Relaxed surfaces of SrCu2O4 (Cmmm)

Miller indices refer to the conventional cell with roughly a = 5.3 Å, b = 6.7 Å, c = 5.6 Å. A slab's termination, or an adsorbate's site, needn't be the most stable one. Unless it was free, the lattice is the bulk crystal's, which may come from another functional.

A (021) slab (6 Cu, 12 O and 3 Sr atoms), relaxed in r2SCAN:
21
Lattice="5.3027 0 0 -2.6514 6.4556 0 0 0 22.3443" pbc="T T F"
O -1.313 5.483 7.938
O 1.313 5.483 7.938
Cu 2.651 0.205 8.3
Cu 0 0.146 8.396
Sr 0 3.446 8.512
O 1.324 1.338 8.8
O 3.978 1.338 8.8
O -1.314 3.797 10.676
O 1.314 3.797 10.676
Cu 2.651 4.96 11.058
Sr 2.651 1.694 11.172
Cu 0 4.884 11.287
O -1.337 6.047 11.668
O 1.337 6.047 11.668
O 1.324 2.05 13.544
O 3.978 2.05 13.544
Sr 2.651 6.398 13.832
Cu 0 3.243 13.948
Cu 2.651 3.184 14.044
O -1.339 4.361 14.407
O 1.339 4.361 14.407

A (021) slab with OH added as an adsorbate (6 Cu, 1 H, 13 O and 3 Sr atoms, net moment 1 μB), relaxed in r2SCAN with the first 12 atoms held:
23
Lattice="5.3027 0 0 -2.6514 6.4556 0 0 0 22.3443" pbc="T T F"
O -1.313 5.483 6.688
O 1.313 5.483 6.688
Cu 0 0.146 7.146
Cu 2.651 0.205 7.05
Sr 0 3.446 7.262
O 1.324 1.338 7.55
O 3.978 1.338 7.55
O -1.314 3.797 9.426
O 1.314 3.797 9.426
Cu 2.651 4.96 9.808
Sr 2.651 1.694 9.922
Cu 0 4.884 10.037
O -1.338 6.019 10.484
O 1.339 6.032 10.457
O 1.266 2.104 12.11
O 3.899 2.068 12.183
Sr 2.627 6.418 12.709
Cu 2.58 3.152 12.78
Cu -0.062 3.134 12.852
O 1.273 4.307 13.21
O -1.411 4.237 13.358
O 0.025 1.884 14.466
H -0.633 2.279 15.054

A (021) slab with OH added as an adsorbate (6 Cu, 1 H, 13 O and 3 Sr atoms, net moment 1 μB), relaxed in r2SCAN with the first 12 atoms held:
23
Lattice="5.3027 0 0 -2.6514 6.4556 0 0 0 22.3443" pbc="T T F"
O -1.313 5.483 6.688
O 1.313 5.483 6.688
Cu 0 0.146 7.146
Cu 2.651 0.205 7.05
Sr 0 3.446 7.262
O 1.324 1.338 7.55
O 3.978 1.338 7.55
O -1.314 3.797 9.426
O 1.314 3.797 9.426
Cu 2.651 4.96 9.808
Sr 2.651 1.694 9.922
Cu 0 4.884 10.037
O 1.338 6.042 10.437
O -1.334 6.036 10.454
O 1.18 2.128 12.208
O 3.869 1.999 12.286
Sr -0.003 0.008 12.568
Cu -0.185 3.24 12.653
Cu 2.55 3.138 12.931
O 1.139 4.466 13.072
O -1.418 4.371 13.381
H -0.207 5.11 14.183
O 0.784 5.315 14.219

A (021) slab with OH added as an adsorbate (6 Cu, 1 H, 13 O and 3 Sr atoms, net moment 1 μB), relaxed in r2SCAN with the first 12 atoms held:
23
Lattice="5.3027 0 0 -2.6514 6.4556 0 0 0 22.3443" pbc="T T F"
O -1.313 5.483 6.688
O 1.313 5.483 6.688
Cu 0 0.146 7.146
Cu 2.651 0.205 7.05
Sr 0 3.446 7.262
O 1.324 1.338 7.55
O 3.978 1.338 7.55
O -1.314 3.797 9.426
O 1.314 3.797 9.426
Cu 2.651 4.96 9.808
Sr 2.651 1.694 9.922
Cu 0 4.884 10.037
O -1.34 6.03 10.457
O 1.339 6.03 10.455
O 1.306 2.111 12.141
O 3.987 2.111 12.143
Cu -0.005 3.249 12.653
Sr 2.645 6.437 12.709
Cu 2.646 3.162 12.764
O -1.346 4.288 13.262
O 1.336 4.293 13.259
O 2.647 0.075 13.905
H -0.002 5.588 14.158

A (021) slab (6 Cu, 12 O and 3 Sr atoms), relaxed in HSE06+D4 with the first 12 atoms held:
21
Lattice="5.3027 0 0 -2.6514 6.4556 0 0 0 22.3443" pbc="T T F"
O -1.313 5.483 6.688
O 1.313 5.483 6.688
Cu 0 0.146 7.146
Cu 2.651 0.205 7.05
Sr 0 3.446 7.262
O 1.324 1.338 7.55
O 3.978 1.338 7.55
O -1.314 3.797 9.426
O 1.314 3.797 9.426
Cu 2.651 4.96 9.808
Sr 2.651 1.694 9.922
Cu 0 4.884 10.037
O -1.336 6.042 10.4
O 1.336 6.042 10.4
O 1.321 2.064 12.293
O 3.982 2.064 12.293
Sr 2.651 6.414 12.551
Cu 0 3.252 12.68
Cu 2.651 3.192 12.774
O -1.342 4.372 13.101
O 1.342 4.372 13.101

A (021) slab with OH added as an adsorbate (6 Cu, 1 H, 13 O and 3 Sr atoms, net moment 1 μB), relaxed in HSE06+D4 with the first 12 atoms held:
23
Lattice="5.3027 0 0 -2.6514 6.4556 0 0 0 22.3443" pbc="T T F"
O -1.313 5.483 6.688
O 1.313 5.483 6.688
Cu 0 0.146 7.146
Cu 2.651 0.205 7.05
Sr 0 3.446 7.262
O 1.324 1.338 7.55
O 3.978 1.338 7.55
O -1.314 3.797 9.426
O 1.314 3.797 9.426
Cu 2.651 4.96 9.808
Sr 2.651 1.694 9.922
Cu 0 4.884 10.037
O -1.333 6.027 10.427
O 1.336 6.037 10.402
O 1.143 2.114 12.191
O 3.88 2.007 12.267
Sr 5.285 0.028 12.543
Cu -0.192 3.233 12.636
Cu 2.524 3.131 12.921
O 1.099 4.494 13.011
O -1.418 4.371 13.32
H -0.261 5.12 14.073
O 0.735 5.323 14.119
